Relaxed surfaces of Na3Au2Sn (Fd-3m)

Miller indices refer to the conventional cell with roughly a = 13.1 Å. A slab's termination, or an adsorbate's site, needn't be the most stable one. Unless it was free, the lattice is the bulk crystal's, which may come from another functional.

A (111) slab (32 Au, 48 Na and 16 Sn atoms), relaxed in r2SCAN:
96
Lattice="9.2875 0 0 0 16.0865 0 0 0 29.9865" pbc="T T F"
Na 4.946 5.051 7.869
Na 8.986 5.051 7.869
Sn 2.322 6.697 7.891
Na 2.322 9.799 7.882
Na 6.966 1.339 7.984
Na 0.054 13.394 7.975
Na 4.59 13.394 7.975
Au 2.322 4.584 9.614
Na 0.424 2.306 9.722
Na 4.219 2.306 9.722
Na 6.966 7.213 9.653
Au 0.575 7.74 9.688
Au 4.069 7.74 9.688
Na 5.142 10.522 9.714
Na 8.789 10.522 9.714
Au 2.322 12.112 9.733
Na 2.322 15.26 9.731
Au 6.966 3.95 9.754
Au 6.966 12.987 9.822
Au 5.4 15.609 9.796
Au 8.531 15.609 9.796
Sn 4.738 5.291 11.094
Sn 9.194 5.291 11.094
Sn 2.322 9.553 11.119
Sn 6.966 1.424 11.222
Sn 0.144 13.31 11.212
Sn 4.5 13.31 11.212
Au 2.322 6.697 12.054
Na 2.322 3.436 12.427
Au 6.966 14.742 12.413
Na 0.451 0.252 12.529
Na 4.193 0.252 12.529
Na 5.15 8.321 12.46
Na 8.781 8.321 12.46
Na 6.966 11.547 12.551
Au 5.287 3.069 12.795
Au 8.644 3.069 12.795
Au 6.966 5.913 12.824
Au 2.322 14.019 12.849
Au 0.641 11.075 12.874
Au 4.003 11.075 12.874
Na 0.473 5.645 14.319
Na 4.171 5.645 14.319
Na 6.966 0.829 14.422
Na 2.322 8.824 14.354
Na 5.103 13.645 14.449
Na 8.828 13.645 14.449
Sn 6.966 4.062 14.994
Sn 2.322 12.024 14.992
Na 0.46 2.441 15.538
Na 4.184 2.441 15.538
Na 6.966 7.263 15.632
Na 2.322 15.257 15.565
Na 5.116 10.442 15.668
Na 8.815 10.442 15.668
Au 6.966 2.068 17.137
Au 5.285 5.012 17.113
Au 8.646 5.012 17.113
Au 2.322 10.173 17.162
Au 0.644 13.018 17.192
Au 4 13.018 17.192
Na 2.322 4.539 17.435
Na 0.507 7.765 17.526
Na 4.137 7.765 17.526
Na 5.095 15.835 17.457
Na 8.837 15.835 17.457
Au 2.322 1.345 17.573
Na 6.966 12.65 17.559
Au 6.966 9.389 17.932
Sn 4.788 2.776 18.775
Sn 9.143 2.776 18.775
Sn 2.322 14.662 18.764
Sn 6.966 6.534 18.867
Sn 0.094 10.795 18.892
Sn 4.55 10.795 18.892
Au 0.757 0.477 20.19
Au 3.887 0.477 20.19
Au 2.322 3.1 20.165
Au 2.322 12.136 20.233
Na 6.966 0.826 20.255
Au 6.966 3.975 20.253
Na 0.498 5.564 20.272
Na 4.145 5.564 20.272
Au 5.219 8.347 20.298
Au 8.712 8.347 20.298
Na 2.322 8.873 20.333
Na 5.068 13.78 20.264
Na 8.863 13.78 20.264
Au 6.966 11.502 20.373
Na 4.698 2.692 22.012
Na 9.233 2.692 22.012
Na 2.322 14.748 22.003
Na 6.966 6.288 22.105
Sn 6.966 9.389 22.095
Na 0.302 11.036 22.118
Na 4.342 11.036 22.118

A (110) slab (24 Au, 36 Na and 12 Sn atoms), relaxed in r2SCAN with the first 24 atoms held:
72
Lattice="9.2875 0 0 0 13.1345 0 0 0 27.0908" pbc="T T F"
Au 6.966 0.468 12.054
Au 2.322 12.667 12.054
Na 0.467 4.925 12.248
Na 4.177 4.925 12.248
Na 5.111 8.209 12.248
Na 8.821 8.209 12.248
Sn 6.966 3.284 12.715
Sn 2.322 9.851 12.715
Na 0.467 1.642 13.182
Na 4.177 1.642 13.182
Na 5.111 11.493 13.182
Na 8.821 11.493 13.182
Au 6.966 6.1 13.377
Au 2.322 7.035 13.377
Na 6.966 0.982 15.037
Au 5.305 3.751 15.037
Au 8.626 3.751 15.037
Na 2.322 4.265 15.037
Sn 0 6.567 15.037
Sn 4.644 6.567 15.037
Na 6.966 8.869 15.037
Au 0.661 9.383 15.037
Au 3.982 9.383 15.037
Na 2.322 12.153 15.037
Na 0.328 1.57 7.525
Na 4.316 1.57 7.525
Na 4.972 11.564 7.525
Na 8.96 11.564 7.525
Au 6.966 5.912 7.709
Au 2.322 7.223 7.709
Sn 6.966 3.163 8.201
Sn 2.322 9.971 8.201
Na 0.485 4.937 8.356
Na 4.159 4.937 8.356
Na 5.129 8.198 8.356
Na 8.803 8.198 8.356
Au 6.966 0.337 8.655
Au 2.322 12.798 8.655
Na 2.322 2.313 10.306
Na 6.966 10.821 10.306
Sn 0 0 10.393
Sn 4.644 0 10.393
Au 5.273 2.841 10.388
Au 8.658 2.841 10.388
Au 0.629 10.293 10.388
Au 4.015 10.293 10.388
Na 6.966 5.54 10.487
Na 2.322 7.594 10.487
Na 0.54 1.68 16.833
Na 4.104 1.68 16.833
Au 6.966 6.113 16.798
Au 2.322 7.022 16.798
Na 5.183 11.454 16.833
Na 8.748 11.454 16.833
Sn 6.966 3.286 17.328
Sn 2.322 9.848 17.328
Na 0.475 4.974 17.887
Na 4.169 4.974 17.887
Na 5.119 8.161 17.887
Na 8.812 8.161 17.887
Au 6.966 0.42 18.075
Au 2.322 12.714 18.075
Au 5.217 2.702 19.416
Au 8.714 2.702 19.416
Au 0.573 10.432 19.416
Au 4.07 10.432 19.416
Sn 0 0 19.503
Sn 4.644 0 19.503
Na 6.966 5.165 19.909
Na 2.322 7.97 19.909
Na 2.322 2.232 20.172
Na 6.966 10.902 20.172

A (311) slab (24 Au, 36 Na and 12 Sn atoms), relaxed in r2SCAN with the first 30 atoms held:
72
Lattice="9.2875 0 0 -4.6438 15.4016 0 0 0 26.5457" pbc="T T F"
Au 6.966 5.503 11.215
Na 2.322 8.819 11.176
Na -0.467 10.779 11.37
Na 5.111 10.779 11.37
Au 0.661 13.802 11.497
Au 3.982 13.802 11.497
Na -2.322 13.583 11.962
Sn 6.966 0.7 12.064
Na 2.322 3.219 12.166
Au -0.661 3 12.631
Au 5.305 3 12.631
Na 0.467 6.023 12.758
Na 4.177 6.023 12.758
Au 2.322 11.299 12.913
Na -2.322 7.982 12.952
Na 0.467 0.422 13.748
Na 4.177 0.422 13.748
Au -2.322 10.9 13.759
Sn 6.966 4.901 14.044
Sn 0 12.601 14.044
Sn 4.644 12.601 14.044
Na 0.467 9.379 14.34
Na 4.177 9.379 14.34
Au 2.322 14.303 14.329
Na 6.966 1.819 15.137
Au -2.322 13.904 15.175
Na 0.467 3.778 15.33
Na 4.177 3.778 15.33
Au -0.661 6.801 15.457
Au 5.305 6.801 15.457
Na 0.008 2.473 7.296
Na 4.636 2.473 7.296
Na 6.966 5.11 7.775
Au 0.829 5.38 7.838
Au 3.814 5.38 7.838
Sn 2.322 7.773 8.041
Na -2.322 9.827 8.091
Au 0.694 9.916 8.832
Au 3.95 9.916 8.832
Na -0.429 12.819 8.76
Na 5.073 12.819 8.76
Na 2.322 14.914 9.003
Au 2.322 3.04 9.196
Au 6.966 2.392 9.34
Na -0.443 7.339 9.732
Na 5.087 7.339 9.732
Sn -0.158 4.077 10.063
Sn 4.802 4.077 10.063
Sn 2.322 11.872 10.05
Na 0.459 0.913 10.287
Na 4.184 0.913 10.287
Au 2.322 5.98 10.454
Na 2.322 6.664 15.784
Sn -2.322 9.083 16.097
Na 2.322 11.574 16.14
Au -0.636 11.339 16.61
Au 5.279 11.339 16.61
Na 0.476 14.294 16.777
Na 4.168 14.294 16.777
Na 2.322 1.009 16.9
Au 6.966 4.236 16.918
Au 2.322 3.926 17.626
Sn -2.322 13.199 17.823
Sn -0.176 5.783 18
Sn 4.82 5.783 18
Na 0.458 8.898 17.987
Na 4.186 8.898 17.987
Au 6.966 7.511 18.378
Na -0.35 2.68 18.536
Na 4.994 2.68 18.536
Au 2.322 6.649 18.643
Na -2.322 10.407 19.149

A (111) slab (16 Au, 24 Na and 8 Sn atoms), relaxed in r2SCAN with the first 21 atoms held:
48
Lattice="9.2875 0 0 -4.6438 8.0432 0 0 0 29.4197" pbc="T T F"
Au -2.322 6.703 12.287
Na 5.111 0.27 12.531
Na 8.821 0.27 12.531
Na 6.966 3.483 12.531
Au 0.661 3.063 12.827
Au 3.982 3.063 12.827
Au 2.322 5.939 12.827
Na 2.322 0.801 14.426
Na -0.467 5.632 14.426
Na 5.111 5.632 14.426
Sn 2.322 4.022 14.993
Na -0.467 2.412 15.56
Na 5.111 2.412 15.56
Na 2.322 7.242 15.56
Au 2.322 2.104 17.159
Au 0.661 4.98 17.159
Au 3.982 4.98 17.159
Na -2.322 4.561 17.456
Na -4.177 7.774 17.456
Na -0.467 7.774 17.456
Au 6.966 1.341 17.699
Sn -2.322 6.703 7.842
Na 2.322 1.736 7.938
Na 0.342 5.165 7.938
Na 4.302 5.165 7.938
Au -2.322 4.714 9.71
Au -4.044 7.697 9.71
Au -0.6 7.697 9.71
Na -0.476 2.406 9.778
Na 5.12 2.406 9.778
Au 2.322 4.022 9.83
Na 2.322 7.253 9.778
Sn 2.322 1.429 11.183
Sn 0.077 5.318 11.183
Sn 4.567 5.318 11.183
Sn 0.141 2.763 18.835
Sn 4.503 2.763 18.835
Sn 2.322 6.54 18.835
Au 5.377 0.423 20.191
Au 8.555 0.423 20.191
Au 6.966 3.175 20.191
Na 2.322 0.826 20.305
Au 2.322 4.022 20.329
Na -0.445 5.619 20.305
Na 5.089 5.619 20.305
Na 0.038 2.703 22.041
Na 4.606 2.703 22.041
Na 2.322 6.659 22.041

A (331) slab (32 Au, 48 Na and 16 Sn atoms), relaxed in r2SCAN with the first 43 atoms held:
96
Lattice="9.2875 0 0 4.6438 20.2417 0 0 0 28.2322" pbc="T T F"
Au 2.322 8.597 11.791
Na 6.966 15.87 11.782
Au 6.966 1.901 12.01
Sn 6.966 4.794 12.008
Au 6.966 7.687 12.005
Au 2.322 0.991 12.224
Na 11.609 13.959 12.233
Na 4.177 3.303 12.839
Na 9.754 3.303 12.839
Au 3.982 11.264 12.868
Au 9.949 11.264 12.868
Na 6.966 10.763 12.986
Na 4.177 16.939 13.437
Na 9.754 16.939 13.437
Sn 4.644 8.523 13.514
Sn 9.288 8.523 13.514
Sn 6.966 18.644 13.514
Na 5.111 0.107 13.592
Na 8.821 0.107 13.592
Na 2.322 6.282 14.042
Au 5.305 5.782 14.16
Au 8.626 5.782 14.16
Na 5.111 13.742 14.19
Na 8.821 13.742 14.19
Na 6.966 3.086 14.796
Au 6.966 16.055 14.804
Au 2.322 9.359 15.023
Sn 11.609 12.252 15.021
Au 11.609 15.144 15.019
Na 2.322 1.175 15.246
Au 6.966 8.449 15.238
Na 5.111 10.761 15.852
Na 8.821 10.761 15.852
Au 5.305 18.721 15.882
Au 8.626 18.721 15.882
Na 11.609 18.221 15.999
Na 4.177 4.154 16.45
Na 9.754 4.154 16.45
Sn 6.966 5.859 16.528
Sn 4.644 15.98 16.528
Sn 9.288 15.98 16.528
Na 4.177 7.565 16.605
Na 9.754 7.565 16.605
Na 4.252 2.084 7.407
Na 9.681 2.081 7.406
Sn 6.969 3.41 7.92
Na 4.387 19.115 7.928
Na 9.546 19.118 7.925
Au 6.967 0.815 8.726
Au 2.323 0.332 8.827
Sn 6.968 17.687 9.031
Na 6.97 6.282 9.202
Au 6.973 14.895 9.166
Au 11.61 13.691 9.466
Na 4.175 16.023 9.544
Na 9.762 16.025 9.537
Na 2.322 3.279 9.931
Au 5.235 3.736 9.992
Au 8.698 3.735 9.996
Na 5.134 12.834 10.348
Na 8.801 12.832 10.345
Na 4.998 9.395 10.435
Na 8.935 9.392 10.433
Sn 4.629 0.961 10.475
Sn 9.305 0.96 10.476
Sn 11.611 11.149 10.598
Na 11.61 18.933 10.913
Na 4.158 6.283 11.15
Na 9.776 6.284 11.147
Au 5.286 18.485 11.102
Au 8.645 18.489 11.105
Au 3.928 13.29 17.081
Au 10.007 13.292 17.079
Na 5.19 0.861 17.173
Na 8.74 0.861 17.171
Na 6.966 13.731 17.197
Au 6.965 3.219 17.878
Na 11.609 10.849 17.925
Sn 6.968 19.51 18.043
Au 11.609 15.831 18.137
Au 2.321 2.374 18.15
Au 6.966 16.627 18.406
Na 6.967 8.285 18.543
Au 5.211 5.755 18.696
Au 8.723 5.755 18.695
Na 4.169 18.042 19.021
Na 9.76 18.043 19.019
Sn 4.662 3.112 19.393
Sn 9.267 3.112 19.392
Na 2.322 5.421 19.523
Na 4.764 14.766 19.572
Na 9.169 14.766 19.572
Au 0.563 0.436 19.852
Au 4.073 0.438 19.857
Na 6.964 1.058 20.512
Na 6.961 18.466 21.011

A (221) slab (40 Au, 60 Na and 20 Sn atoms), relaxed in r2SCAN with the first 62 atoms held:
120
Lattice="9.2875 0 0 0 27.8626 0 0 0 28.7219" pbc="T T F"
Au 5.305 3.537 11.632
Au 8.626 3.537 11.632
Na 5.111 25.696 11.681
Na 8.821 25.696 11.681
Sn 2.322 10.061 11.788
Sn 2.322 23.993 11.788
Au 5.305 16.586 11.944
Au 8.626 16.586 11.944
Na 5.111 22.289 11.895
Na 8.821 22.289 11.895
Au 2.322 7.186 12.103
Na 2.322 16.102 12.115
Au 6.966 6.304 12.415
Na 6.966 0.925 12.556
Na 5.111 8.669 12.776
Na 8.821 8.669 12.776
Sn 0 13.931 12.883
Sn 4.644 13.931 12.883
Na 0.467 19.193 12.99
Na 4.177 19.193 12.99
Na 2.322 26.937 13.21
Au 2.322 21.558 13.35
Na 6.966 11.761 13.65
Au 6.966 20.676 13.662
Au 0.661 11.276 13.821
Au 3.982 11.276 13.821
Na 0.467 5.573 13.87
Na 4.177 5.573 13.87
Sn 6.966 3.87 13.977
Sn 6.966 17.801 13.977
Na 0.467 2.166 14.084
Na 4.177 2.166 14.084
Au 0.661 24.326 14.133
Au 3.982 24.326 14.133
Au 6.966 14.926 14.292
Na 6.966 23.841 14.304
Au 2.322 14.044 14.604
Na 2.322 8.665 14.745
Na 0.467 16.409 14.965
Na 4.177 16.409 14.965
Sn 0 21.671 15.072
Sn 4.644 21.671 15.072
Na 5.111 26.933 15.179
Na 8.821 26.933 15.179
Na 6.966 6.814 15.399
Au 6.966 1.435 15.539
Na 2.322 19.501 15.839
Au 2.322 0.553 15.851
Au 5.305 19.016 16.01
Au 8.626 19.016 16.01
Na 5.111 13.313 16.059
Na 8.821 13.313 16.059
Sn 2.322 11.609 16.166
Sn 2.322 25.541 16.166
Au 5.305 4.203 16.322
Au 8.626 4.203 16.322
Na 5.111 9.906 16.273
Na 8.821 9.906 16.273
Na 2.322 3.718 16.494
Au 2.322 22.665 16.481
Au 6.966 21.783 16.793
Na 6.966 16.405 16.934
Na 5.038 6.877 7.494
Na 8.893 6.877 7.494
Sn 2.322 8.258 7.835
Na 0.251 3.749 8.364
Na 4.393 3.749 8.364
Na 2.322 11.23 8.792
Au 2.322 5.764 8.922
Au 6.966 5.296 9.1
Sn 6.966 2.456 9.66
Na 0.387 14.606 9.719
Na 4.256 14.606 9.719
Sn 6.966 16.099 9.836
Na 6.966 8.343 9.883
Au 0.601 8.788 9.878
Au 4.043 8.788 9.878
Au 6.966 27.536 10.11
Na 0.461 0.874 10.316
Na 4.183 0.874 10.316
Au 2.322 26.445 10.492
Sn 4.648 6.111 10.667
Sn 9.283 6.111 10.667
Na 5.094 11.459 10.725
Na 8.837 11.459 10.725
Na 6.966 19.05 10.995
Au 6.966 13.716 11.222
Au 2.322 12.94 11.294
Na 2.322 3.906 11.356
Na 5.07 24.114 17.244
Na 8.861 24.114 17.244
Na 0.534 6.718 17.345
Na 4.11 6.718 17.345
Sn 4.831 1.628 17.367
Sn 9.1 1.628 17.367
Au 2.322 9.134 17.772
Na 2.322 14.252 17.902
Au 0.696 26.863 18.045
Au 3.948 26.863 18.045
Au 6.966 8.391 18.199
Na 0.202 20.899 18.178
Na 4.442 20.899 18.178
Au 0.567 11.758 18.331
Au 4.077 11.758 18.331
Na 6.966 27.192 18.25
Sn 6.966 5.127 18.443
Au 2.322 1.572 18.726
Au 6.966 2.385 19.217
Na 6.966 11.521 19.168
Na 2.322 24.587 19.208
Sn 0.048 9.213 19.324
Sn 4.596 9.213 19.324
Na 0.509 3.889 19.576
Na 4.135 3.889 19.576
Au 5.237 6.605 20.032
Au 8.694 6.605 20.032
Na 4.661 0.655 20.446
Na 9.27 0.655 20.446
Na 2.322 7.268 20.629
Na 6.966 4.591 21.526

A (100) slab (16 Au, 24 Na and 8 Sn atoms), relaxed in r2SCAN:
48
Lattice="9.2875 0 0 0 9.2875 0 0 0 27.9545" pbc="T T F"
Na 4.635 1.785 7.358
Na 0.009 7.502 7.358
Na 2.322 4.644 8.167
Au 5.389 4.524 8.727
Au 8.542 4.764 8.727
Sn 7.167 2.337 9.053
Sn 6.765 6.951 9.053
Au 5.389 0.048 9.605
Au 8.542 9.24 9.605
Na 2.322 0 9.915
Na 0.544 2.735 10.591
Na 4.1 6.552 10.591
Na 4.231 2.72 10.684
Na 0.413 6.567 10.684
Na 6.966 4.644 11.438
Au 6.976 1.698 11.866
Au 6.955 7.589 11.866
Sn 9.257 0.006 12.355
Sn 4.674 9.282 12.355
Au 2.32 1.617 12.739
Au 2.324 7.671 12.739
Na 2.322 4.644 13.287
Na 5.1 2.749 14.003
Na 8.861 2.779 13.952
Na 5.071 6.509 13.952
Na 8.831 6.539 14.003
Na 6.966 0 14.668
Au 3.938 0.002 15.216
Au 0.705 9.285 15.216
Sn 2.328 2.353 15.599
Sn 2.316 6.935 15.599
Au 4.02 4.633 16.089
Au 0.624 4.654 16.089
Na 6.966 4.644 16.516
Na 8.889 1.909 17.27
Na 5.042 7.378 17.27
Na 5.057 1.778 17.363
Na 8.874 7.51 17.363
Na 2.322 0 18.039
Au 2.274 3.067 18.35
Au 2.37 6.22 18.35
Sn 4.659 4.443 18.902
Sn 9.273 4.845 18.902
Au 7.086 3.067 19.228
Au 6.846 6.221 19.228
Na 6.966 0 19.788
Na 0.537 2.313 20.596
Na 4.107 6.975 20.596

A (100) slab (16 Au, 24 Na and 8 Sn atoms), relaxed in r2SCAN with the first 19 atoms held:
48
Lattice="9.2875 0 0 0 9.2875 0 0 0 27.2943" pbc="T T F"
Na 2.322 0 11.354
Au 2.322 2.983 11.868
Au 2.322 6.304 11.868
Sn 0 4.644 12.335
Sn 4.644 4.644 12.335
Au 6.966 2.983 12.803
Au 6.966 6.304 12.803
Na 6.966 0 13.317
Na 0.467 1.855 13.977
Na 4.177 1.855 13.977
Na 0.467 7.432 13.977
Na 4.177 7.432 13.977
Na 2.322 4.644 14.637
Au 5.305 4.644 15.151
Au 8.626 4.644 15.151
Sn 6.966 2.322 15.619
Sn 6.966 6.966 15.619
Au 5.305 0 16.087
Au 8.626 0 16.087
Na 4.864 2.723 7.337
Na 9.068 2.723 7.337
Na 4.864 6.564 7.337
Na 9.068 6.564 7.337
Na 6.966 0 8.237
Au 0.703 0 8.67
Au 3.941 0 8.67
Sn 2.322 2.299 9.101
Sn 2.322 6.989 9.101
Au 0.681 4.644 9.493
Au 3.962 4.644 9.493
Na 6.966 4.644 9.886
Na 5.113 1.904 10.682
Na 8.819 1.904 10.682
Na 5.113 7.384 10.682
Na 8.819 7.384 10.682
Na 2.322 0 16.489
Na 0.403 2.802 17.317
Na 4.241 2.802 17.317
Na 0.403 6.485 17.317
Na 4.241 6.485 17.317
Na 6.966 4.644 18.09
Au 6.966 1.559 18.311
Au 6.966 7.729 18.311
Sn 4.681 0 18.931
Sn 9.25 0 18.931
Au 2.322 1.531 19.098
Au 2.322 7.756 19.098
Na 2.322 4.644 19.9

A (511) slab (40 Au, 60 Na and 20 Sn atoms), relaxed in r2SCAN with the first 37 atoms held:
120
Lattice="9.2875 0 0 -4.6438 24.1297 0 0 0 27.0968" pbc="T T F"
Na 0.467 8.488 11.391
Na 4.177 8.488 11.391
Au -0.661 16.214 11.384
Au 5.305 16.214 11.384
Na 6.966 6.523 11.521
Na 2.322 11.351 11.514
Na 0.467 22.787 12.022
Na 4.177 22.787 12.022
Au 2.322 3.258 12.104
Sn -2.322 18.321 12.465
Au 6.966 9.254 12.827
Na 0.467 13.855 12.909
Na 4.177 13.855 12.909
Na 6.966 1.161 13.417
Na 2.322 5.989 13.41
Na -0.467 4.024 13.54
Na 5.111 4.024 13.54
Au -0.661 20.428 13.547
Au 5.305 20.428 13.547
Au 2.322 8.999 13.727
Sn 0 10.724 13.729
Sn 4.644 10.724 13.729
Au -2.322 12.449 13.731
Sn -2.322 22.789 13.729
Au 0.661 1.021 13.911
Au 3.982 1.021 13.911
Na 0.467 17.425 13.918
Na 4.177 17.425 13.918
Na -2.322 15.46 14.049
Na 2.322 20.288 14.042
Na -0.467 7.594 14.55
Na 5.111 7.594 14.55
Au 2.322 12.195 14.631
Sn 2.322 3.128 14.993
Au -2.322 18.191 15.355
Na 0.467 22.792 15.436
Na 4.177 22.792 15.436
Na -0.358 19.809 7.628
Na 4.996 19.804 7.629
Sn 6.969 0.885 7.674
Na 2.322 6.904 8.182
Au 2.324 15.846 8.196
Na -2.322 12.237 8.402
Na 0.47 10.004 8.487
Na 4.175 10.003 8.483
Au 5.261 2.728 8.646
Au 8.678 2.73 8.64
Sn 6.971 4.996 8.583
Sn -0.125 16.88 8.699
Sn 4.775 16.872 8.695
Na 2.325 2.567 8.799
Au -2.318 15.188 8.847
Au 2.316 18.719 8.76
Na -4.184 23.827 8.756
Na -0.456 23.829 8.758
Au 5.352 7.249 9.003
Au -0.708 7.251 9.003
Na 2.323 21.711 9.023
Na 0.479 13.795 9.307
Na 4.167 13.791 9.303
Au -2.323 18.535 9.514
Sn 6.965 9.364 9.929
Au 6.965 0.263 10.38
Na 0.473 4.939 10.393
Na 4.174 4.937 10.393
Na -2.324 21.23 10.771
Au -0.604 11.484 10.935
Au 5.247 11.481 10.932
Na 2.322 16.363 11.033
Na 0.396 19.239 10.957
Na 4.246 19.236 10.955
Au 2.321 0.077 11.099
Au 6.967 3.522 11.112
Sn 0.041 1.777 11.197
Sn 4.603 1.776 11.202
Sn -2.324 13.763 11.22
Na 2.322 14.92 15.844
Au 0.68 5.239 16.019
Au 3.965 5.24 16.018
Na 6.965 10.092 15.962
Na -0.491 12.942 16.049
Na 5.135 12.944 16.049
Sn 2.323 7.684 16.249
Au 2.321 17.843 16.161
Sn -0.012 19.696 16.23
Sn 4.658 19.696 16.229
Na 6.966 5.096 16.388
Au -2.32 21.359 16.361
Na -0.4 2.225 16.469
Na 5.045 2.226 16.47
Au 0.608 9.974 16.515
Au 4.034 9.976 16.515
Na 2.324 0.188 16.723
Na -0.432 16.581 17.086
Na 5.074 16.582 17.087
Au 2.322 21.14 17.139
Sn 2.322 12.102 17.515
Au 2.323 2.888 17.936
Na -0.477 7.67 18.151
Na 5.119 7.672 18.153
Na 2.321 23.949 18.261
Au 0.698 14.225 18.415
Au 3.944 14.227 18.414
Na -2.323 18.976 18.541
Au 2.32 6.296 18.642
Au 6.968 2.756 18.662
Sn 0.153 4.579 18.703
Sn 4.489 4.583 18.703
Au 0.837 18.848 18.695
Au 3.801 18.85 18.691
Na -0.279 21.7 18.739
Na 4.922 21.7 18.738
Sn 2.32 16.463 18.849
Na 2.322 9.241 19.048
Na -0.452 11.457 18.965
Na 5.094 11.458 18.967
Au 6.965 5.6 19.216
Na -2.323 14.497 19.159
Na 0.336 1.638 19.804
Na 4.311 1.64 19.804

A (211) slab (32 Au, 48 Na and 16 Sn atoms), relaxed in r2SCAN with the first 39 atoms held:
96
Lattice="9.2875 0 0 0 22.7497 0 0 0 27.1544" pbc="T T F"
Sn 6.966 0 11.701
Au 6.966 4.877 11.701
Sn 2.322 11.375 11.701
Au 6.966 17.872 11.701
Na 2.322 2.463 12.24
Na 2.322 8.15 12.24
Au 2.322 17.332 12.465
Au 5.305 2.166 12.66
Au 8.626 2.166 12.66
Na 5.111 10.046 12.772
Na 8.821 10.046 12.772
Na 5.111 15.733 12.772
Na 8.821 15.733 12.772
Sn 0 18.958 13.042
Sn 4.644 18.958 13.042
Na 0.467 5.121 13.311
Na 4.177 5.121 13.311
Na 0.467 22.183 13.311
Na 4.177 22.183 13.311
Au 0.661 13.001 13.424
Au 3.982 13.001 13.424
Au 6.966 20.584 13.618
Na 6.966 7.016 13.843
Na 6.966 12.704 13.843
Sn 6.966 3.792 14.382
Au 2.322 10.289 14.382
Sn 2.322 15.166 14.382
Au 2.322 20.044 14.382
Na 6.966 0.567 14.921
Na 6.966 17.629 14.921
Au 6.966 9.749 15.146
Au 0.661 17.332 15.341
Au 3.982 17.332 15.341
Na 0.467 2.463 15.453
Na 4.177 2.463 15.453
Na 0.467 8.15 15.453
Na 4.177 8.15 15.453
Sn 0 11.375 15.723
Sn 4.644 11.375 15.723
Na 4.656 2.642 7.314
Na 9.275 2.642 7.314
Na 6.966 5.115 8.309
Au 0.839 5.358 8.414
Au 3.804 5.358 8.414
Na 6.966 22.003 8.436
Sn 2.322 7.695 8.928
Sn 6.966 19.012 9.243
Au 6.966 2.052 9.314
Au 2.322 2.804 9.288
Na 6.966 9.727 9.359
Na 6.966 15.707 9.596
Na 0.446 0.508 9.968
Na 4.197 0.508 9.968
Au 0.695 9.646 10.123
Au 3.949 9.646 10.123
Na 0.487 17.731 10.06
Na 4.157 17.731 10.06
Sn 4.829 3.63 10.31
Sn 9.103 3.63 10.31
Na 5.06 12.533 10.53
Na 8.871 12.533 10.53
Na 5.083 6.956 10.585
Na 8.848 6.956 10.585
Au 5.271 20.605 10.774
Au 8.66 20.605 10.774
Au 2.322 5.491 11.049
Na 2.322 20.316 11.124
Na 2.322 14.607 11.194
Au 5.286 5.423 16.006
Au 8.645 5.423 16.006
Na 5.069 14.609 16.103
Na 8.862 14.609 16.103
Na 5.138 20.204 16.055
Na 8.794 20.204 16.055
Na 2.322 5.412 16.335
Au 2.322 13.023 16.606
Na 2.322 22.274 16.601
Au 6.966 12.403 16.938
Sn 2.322 18.961 16.884
Au 6.966 2.768 17.051
Sn 6.966 7.456 17.152
Na 2.322 15.872 17.588
Na 2.322 9.992 17.707
Au 2.322 2.397 17.759
Au 5.424 9.701 17.845
Au 8.507 9.701 17.845
Sn 0.173 4.144 18.382
Sn 4.47 4.144 18.382
Na 5.01 1.017 18.451
Na 8.921 1.017 18.451
Na 0.121 12.458 18.736
Na 4.523 12.458 18.736
Au 6.966 5.189 18.783
Au 2.322 5.555 19.237
Na 4.717 7.283 19.494
Na 9.215 7.283 19.494

A (211) slab (32 Au, 48 Na and 16 Sn atoms), relaxed in r2SCAN with the first 45 atoms held:
96
Lattice="9.2875 0 0 0 22.7497 0 0 0 27.6934" pbc="T T F"
Sn 6.966 0 11.701
Au 6.966 4.877 11.701
Sn 2.322 11.375 11.701
Au 6.966 17.872 11.701
Na 2.322 2.463 12.24
Na 2.322 8.15 12.24
Au 2.322 17.332 12.465
Au 5.305 2.166 12.66
Au 8.626 2.166 12.66
Na 5.111 10.046 12.772
Na 8.821 10.046 12.772
Na 5.111 15.733 12.772
Na 8.821 15.733 12.772
Sn 0 18.958 13.042
Sn 4.644 18.958 13.042
Na 0.467 5.121 13.311
Na 4.177 5.121 13.311
Na 0.467 22.183 13.311
Na 4.177 22.183 13.311
Au 0.661 13.001 13.424
Au 3.982 13.001 13.424
Au 6.966 20.584 13.618
Na 6.966 7.016 13.843
Na 6.966 12.704 13.843
Sn 6.966 3.792 14.382
Au 2.322 10.289 14.382
Sn 2.322 15.166 14.382
Au 2.322 20.044 14.382
Na 6.966 0.567 14.921
Na 6.966 17.629 14.921
Au 6.966 9.749 15.146
Au 0.661 17.332 15.341
Au 3.982 17.332 15.341
Na 0.467 2.463 15.453
Na 4.177 2.463 15.453
Na 0.467 8.15 15.453
Na 4.177 8.15 15.453
Sn 0 11.375 15.723
Sn 4.644 11.375 15.723
Na 5.111 14.6 15.992
Na 8.821 14.6 15.992
Na 5.111 20.287 15.992
Na 8.821 20.287 15.992
Au 5.305 5.417 16.105
Au 8.626 5.417 16.105
Na 4.671 2.659 7.317
Na 9.261 2.659 7.317
Na 6.966 5.121 8.304
Au 0.836 5.372 8.387
Au 3.808 5.372 8.387
Na 6.966 22.076 8.432
Sn 2.322 7.701 8.945
Au 6.966 2.094 9.326
Au 2.322 2.816 9.278
Sn 6.966 19.122 9.333
Na 6.966 9.698 9.38
Na 0.456 0.538 9.97
Na 4.187 0.538 9.97
Au 0.692 9.656 10.12
Au 3.952 9.656 10.12
Na 0.368 17.602 10.077
Na 4.276 17.602 10.077
Sn 4.815 3.661 10.316
Sn 9.117 3.661 10.316
Na 5.078 6.956 10.58
Na 8.853 6.956 10.58
Na 5.063 12.521 10.571
Na 8.868 12.521 10.571
Au 5.227 20.65 10.796
Au 8.704 20.65 10.796
Au 2.322 5.481 11.039
Na 2.322 20.229 11.051
Na 2.322 14.588 11.247
Na 2.322 5.244 16.396
Au 2.322 13.079 16.572
Na 2.322 22.26 16.556
Sn 2.322 18.989 16.883
Au 6.966 12.378 16.963
Au 6.966 2.735 17.088
Sn 6.966 7.529 17.122
Na 2.322 15.889 17.57
Na 2.322 10.157 17.696
Au 2.322 2.261 17.759
Au 5.344 9.724 17.903
Au 8.587 9.724 17.903
Na 4.999 0.927 18.421
Na 8.933 0.927 18.421
Sn 4.882 4.104 18.505
Sn 9.049 4.104 18.505
Na 0.115 12.537 18.725
Na 4.528 12.537 18.725
Na 0.451 7.143 19.055
Na 4.192 7.143 19.055
Au 2.322 4.764 19.185
Au 6.966 5.768 19.258
Na 6.966 8.77 20.198
